Relaxed structures from a DFT study of the aqueous cleavage of the Si-N bond of Si(NH2)3-NHSiF3 (a cluster model of silicon nitride) by water (helped by H3PO4); 3 further explicit waters

They can include metastable forms and fragments. Learned potentials proposed many of the starting structures.

The reactants' complex (3 F, 18 H, 4 N, 8 O, 1 P and 2 Si atoms, singlet), relaxed in B3LYP-D4 in a continuum of water:
36
pbc="F F F"
N -0.27 -3.779 0.045
Si -0.023 -2.36 0.933
N -1.661 -1.548 0.86
N 0.333 -2.288 2.605
N 1.142 -1.412 0.12
Si 1.518 -1.354 -1.507
F 2.203 0.03 -1.884
F 0.294 -1.589 -2.493
F 2.573 -2.466 -1.956
O 2.173 0.914 1.509
O 0.533 2.498 0.131
P -0.941 1.908 -0.055
O -0.833 0.817 -1.213
O -1.363 1.14 1.178
O -1.806 3.062 -0.478
O 0.221 0.536 3.323
O -0.279 1.823 -3.599
O -1.269 4.238 -2.836
H -1.157 -4.279 0.086
H 0.501 -4.427 -0.114
H -2.32 -1.898 1.569
H -2.121 -1.673 -0.051
H 1.294 -2.503 2.879
H -0.307 -2.756 3.248
H 1.587 -0.655 0.669
H 3.048 1.22 1.791
H 1.614 0.83 2.327
H 1.184 1.901 0.6
H -0.628 1.181 -2.126
H -1.576 -0.498 1.009
H -0.393 0.843 2.612
H 0.23 -0.441 3.202
H -0.836 1.454 -4.301
H -0.612 2.747 -3.457
H -0.59 4.915 -2.697
H -1.464 3.872 -1.931

The products' complex (3 F, 18 H, 4 N, 8 O, 1 P and 2 Si atoms, singlet), relaxed in B3LYP-D4 in a continuum of water:
36
pbc="F F F"
N 1.384 0.545 2.169
Si 2.179 -0.708 1.308
N 3.802 0.381 1.199
N 0.56 -1.822 1.418
N 0.346 1.725 -0.809
Si -0.436 2.508 0.426
F 0.533 3.406 1.321
F -1.322 1.691 1.477
F -1.494 3.527 -0.209
O -3.761 0.446 -0.271
O -2.11 -2.323 -2.608
P -1.056 -1.31 -1.922
O -1.12 -0.059 -2.751
O 0.275 -1.985 -1.751
O -1.618 -1.062 -0.448
O 2.156 -0.713 -0.349
O 3.119 -1.871 2.055
O -3.081 1.762 -2.538
H 1.886 1.332 2.571
H 1.097 1.062 -0.607
H 4.529 -0.103 0.664
H 3.642 1.277 0.727
H 0.698 -2.749 1.003
H -0.244 -1.413 0.913
H 1.456 -1.215 -0.847
H -3.652 0.988 -1.096
H -2.361 1.093 -2.69
H -0.207 1.382 -1.602
H 4.206 0.594 2.116
H 0.503 0.398 2.654
H -4.577 -0.059 -0.403
H -2.144 -3.197 -2.184
H 0.255 -1.982 2.383
H 2.704 -2.696 2.343
H -2.457 -0.505 -0.378
H -3.69 1.655 -3.283

An intermediate (3 F, 18 H, 4 N, 8 O, 1 P and 2 Si atoms, singlet), relaxed in B3LYP-D4 in a continuum of water:
36
pbc="F F F"
N -1.132 1.599 -0.918
Si -1.321 -0.131 -0.023
N -1.354 -1.959 0.69
N -0.821 -0.898 -1.754
N -1.701 0.613 1.583
Si -0.574 0.988 2.737
F -1.318 1.562 4.042
F 0.485 2.147 2.407
F 0.311 -0.212 3.319
O 2.933 2.579 0.717
O 0.383 -0.006 0.449
P 1.762 -0.745 0.245
O 2.787 -0.079 1.123
O 2.119 -0.497 -1.304
O 1.59 -2.235 0.404
O 0.458 -3.58 -1.651
O 1.746 2.129 -1.68
O -2.956 -0.26 -0.546
H -1.429 2.346 -0.286
H -0.165 1.821 -1.203
H 2.925 1.602 0.914
H -1.875 -2.615 0.102
H -1.604 -0.821 -2.409
H -0.552 -1.897 -1.735
H -2.669 0.847 1.802
H 2.253 2.939 1.307
H -1.806 -1.968 1.608
H -0.403 -2.339 0.81
H 2.204 2.438 -0.854
H -0.019 -0.426 -2.183
H -3.623 -0.236 0.153
H -1.722 1.68 -1.752
H -0.047 -4.312 -1.269
H 2.143 2.625 -2.412
H 0.93 -3.166 -0.883
H 2.065 0.469 -1.552

An intermediate (3 F, 18 H, 4 N, 8 O, 1 P and 2 Si atoms, singlet), relaxed in B3LYP-D4 in a continuum of water:
36
pbc="F F F"
N 0.406 -1.285 0.819
Si 0.255 -0.74 -0.835
N -0.876 -2.26 -1.246
N -1.028 0.359 -1.272
N 1.465 -1.183 -2.014
Si 2.877 -0.349 -2.334
F 3.939 -0.251 -1.146
F 2.725 1.138 -2.892
F 3.663 -1.122 -3.494
O -3.014 -1.97 0.714
O -2.802 1.809 3.209
P -1.817 1.386 2.171
O -2.554 1.395 0.75
O -1.454 -0.159 2.422
O -0.527 2.18 2.058
O 1.371 0.752 -0.418
O 1.995 1.302 2.026
O 0.252 3.066 -0.36
H 0.196 -2.267 0.998
H 1.277 -1.068 1.302
H -1.233 -2.256 -2.207
H -1.701 -2.266 -0.612
H -1.754 -0.011 -1.886
H -0.754 1.27 -1.638
H 1.317 -2.022 -2.576
H -2.626 -1.37 1.382
H -3.253 -2.769 1.207
H -0.4 -3.16 -1.119
H -1.991 0.998 0.009
H -0.71 -0.528 1.831
H 0.981 1.688 -0.547
H 1.744 0.825 0.525
H 2.178 0.616 2.686
H 1.055 1.593 2.186
H -0.089 2.867 0.556
H 0.887 3.791 -0.254

An intermediate (3 F, 18 H, 4 N, 8 O, 1 P and 2 Si atoms, singlet), relaxed in B3LYP-D4 in a continuum of water:
36
pbc="F F F"
N 0.254 -2.307 0.99
Si 0.005 -1.544 -0.5
N -1.343 -2.892 -0.973
N -1.296 -0.24 -0.594
N 0.834 -1.828 -2.005
Si 2.388 -1.33 -2.38
F 3.509 -1.693 -1.308
F 2.584 0.223 -2.676
F 2.843 -2.059 -3.726
O 2.062 -0.001 2.247
O 0.38 1.811 3.04
P -0.888 2.038 2.226
O -1.911 2.91 3.165
O -1.603 0.74 1.861
O -0.684 2.961 1.023
O 1.237 -0.255 -0.116
O -2.45 2.762 -1.028
O 1.066 2.17 -0.754
H -0.199 -3.171 1.273
H 0.888 -1.955 1.701
H -0.93 -3.831 -1.028
H -1.794 -2.726 -1.881
H -1.026 0.546 -1.197
H -1.44 0.183 0.39
H 0.423 -2.471 -2.684
H 2.953 0.38 2.288
H 1.43 0.719 2.588
H -2.102 -2.954 -0.283
H -2.147 2.447 3.985
H -2.217 -0.543 -0.925
H 1.148 0.734 -0.448
H 1.629 -0.178 0.848
H -1.839 2.863 -0.251
H -2.835 3.641 -1.156
H 0.674 2.326 -1.627
H 0.397 2.52 -0.085

An intermediate (3 F, 18 H, 4 N, 8 O, 1 P and 2 Si atoms, singlet), relaxed in B3LYP-D4 in a continuum of water:
36
pbc="F F F"
N -1.895 -0.851 -0.517
Si -1.198 0.619 0.59
N -0.492 2.015 1.812
N -2.785 1.101 0.979
N -0.431 1.374 -0.795
Si -1.001 2.56 -1.79
F -1.335 3.941 -1.058
F 0.051 2.912 -2.936
F -2.367 2.22 -2.549
O 0.48 -1.903 -1.926
O 2.084 0.184 -1.425
P 3.054 0.211 -0.266
O 3.127 1.734 0.281
O 2.442 -0.633 0.956
O 4.455 -0.248 -0.464
O -0.618 -3.068 1.428
O -0.191 -0.434 1.395
O 1.729 -3.349 0.065
H -2.585 -0.523 -1.2
H -2.343 -1.603 0.016
H -0.744 1.846 2.791
H -0.807 2.962 1.582
H -3.012 1.836 1.642
H -3.618 0.622 0.648
H 0.478 0.957 -1.077
H 1.1 -1.133 -1.813
H 0.502 -2.124 -2.868
H 2.286 2.215 0.211
H 0.532 2.034 1.779
H -1.128 -1.284 -1.062
H -0.571 -3.435 2.324
H 0.242 -3.31 0.997
H 1.466 -0.493 1.123
H -0.399 -1.409 1.409
H 1.316 -2.967 -0.745
H 2.177 -2.577 0.461

An intermediate (3 F, 18 H, 4 N, 8 O, 1 P and 2 Si atoms, singlet), relaxed in B3LYP-D4 in a continuum of water:
36
pbc="F F F"
N 1.635 2.28 -1.254
Si 0.488 1.2 -0.649
N -0.878 2.556 -0.502
N -0.556 0.336 -1.907
N 1.75 -0.344 -0.724
Si 2.803 -0.482 0.644
F 4.144 -1.204 0.201
F 2.183 -1.342 1.812
F 3.249 0.918 1.228
O 2.161 -4.051 -0.032
O 0.111 -2.421 -0.648
P -1.243 -2.391 0.089
O -2.158 -1.354 -0.589
O -0.93 -1.817 1.586
O -1.868 -3.74 0.302
O -1.558 1.68 2.561
O 0.272 0.706 0.911
O -3.107 0.894 0.481
H 1.45 3.27 -1.393
H 2.579 2.028 -1.531
H -0.649 3.25 0.219
H -1.79 2.141 -0.227
H -1.113 0.98 -2.479
H -0.015 -0.226 -2.574
H 2.272 -0.388 -1.61
H 2.184 -4.125 0.933
H 1.359 -3.496 -0.221
H 1.097 -1.221 -0.719
H -1.25 -0.343 -1.439
H -1.036 3.085 -1.367
H -2.28 1.367 1.962
H -1.601 1.108 3.342
H -0.345 1.163 1.553
H -0.467 -0.956 1.528
H -4.068 0.94 0.377
H -2.828 -0.002 0.136

An intermediate (3 F, 18 H, 4 N, 8 O, 1 P and 2 Si atoms, singlet), relaxed in B3LYP-D4 in a continuum of water:
36
pbc="F F F"
N 1.67 2.309 -1.126
Si 0.456 1.186 -0.725
N -0.903 2.55 -0.541
N -0.497 0.347 -1.935
N 1.807 -0.366 -0.754
Si 2.762 -0.486 0.684
F 4.155 -1.163 0.328
F 2.096 -1.391 1.793
F 3.148 0.906 1.327
O 2.282 -4.043 -0.115
O 0.09 -2.543 -0.667
P -1.231 -2.441 0.07
O -2.137 -1.382 -0.727
O -0.971 -1.74 1.496
O -2.013 -3.683 0.324
O -1.48 1.792 2.546
O 0.257 0.663 0.852
O -3.164 0.929 0.559
H 1.477 3.295 -1.277
H 2.603 2.059 -1.439
H -0.672 3.245 0.178
H -1.809 2.134 -0.263
H -1.099 0.943 -2.506
H 0.014 -0.261 -2.577
H 2.38 -0.372 -1.608
H 2.344 -4.136 0.846
H 1.441 -3.546 -0.265
H 1.19 -1.226 -0.804
H -1.55 -0.709 -1.237
H -1.067 3.077 -1.406
H -2.229 1.454 2.001
H -1.503 1.276 3.366
H -0.298 1.171 1.504
H -0.479 -0.891 1.388
H -4.128 1.002 0.506
H -2.941 0.042 0.201
